Relaxed structures from a DFT study of gaseous SiH(NMe2)2; name: bis(dimethylamido)hydridosilicon

They can include metastable forms and fragments. An ion may have rearranged or come apart. Learned potentials proposed many of the starting structures.

The neutral form of SiH(NMe2)2 (4 C, 13 H, 2 N and 1 Si atoms, doublet), relaxed in ωB97X-D3(BJ):
20
pbc="F F F"
Si -0.703 -0.648 -0.805
H -1.55 0.016 -1.863
C -0.865 0.998 1.445
N -1.139 -0.283 0.819
C -1.961 -1.163 1.627
H -0.245 1.62 0.782
H -0.322 0.87 2.401
H -1.799 1.552 1.661
H -2.947 -0.714 1.852
H -2.132 -2.114 1.099
H -1.471 -1.395 2.592
C 1.297 0.453 -2.4
N 0.871 -0.006 -1.093
C 1.961 -0.198 -0.155
H 2.003 -0.254 -2.876
H 0.429 0.571 -3.065
H 1.804 1.433 -2.325
H 2.706 -0.923 -0.534
H 1.574 -0.571 0.804
H 2.488 0.756 0.035

The cation of SiH(NMe2)2 (4 C, 13 H, 2 N and 1 Si atoms, charge +1, singlet), relaxed in ωB97X-D3(BJ):
20
pbc="F F F"
Si -0.323 -0.719 -0.434
H -0.846 -1.891 -1.141
C -0.697 0.732 1.915
N -0.841 -0.492 1.113
C -1.525 -1.588 1.824
H -0.365 1.571 1.292
H 0.022 0.576 2.734
H -1.674 0.994 2.346
H -2.525 -1.257 2.143
H -1.637 -2.467 1.173
H -0.941 -1.883 2.709
C 0.857 0.092 -2.727
N 0.728 0.242 -1.265
C 1.597 1.283 -0.699
H 1.901 -0.141 -2.985
H 0.213 -0.72 -3.095
H 0.56 1.027 -3.226
H 2.624 1.128 -1.063
H 1.613 1.229 0.396
H 1.257 2.283 -1.011

The anion of SiH(NMe2)2 (4 C, 13 H, 2 N and 1 Si atoms, charge -1, singlet), relaxed in ωB97X-D3(BJ):
20
pbc="F F F"
Si 1.194 0.039 1.113
H 0.505 -0.805 2.209
C -1.578 0.823 1.042
N -0.195 1.214 0.966
C -0.021 2.385 0.148
H -2.019 0.557 0.051
H -2.214 1.64 1.456
H -1.687 -0.053 1.699
H 1.047 2.657 0.113
H -0.587 3.258 0.546
H -0.365 2.245 -0.906
C 1.587 -1.022 -1.464
N 0.951 -1.217 -0.188
C -0.232 -2.028 -0.304
H 0.932 -0.511 -2.212
H 2.489 -0.401 -1.337
H 1.894 -1.987 -1.927
H -0.004 -3.028 -0.74
H -0.678 -2.188 0.69
H -1.018 -1.576 -0.956
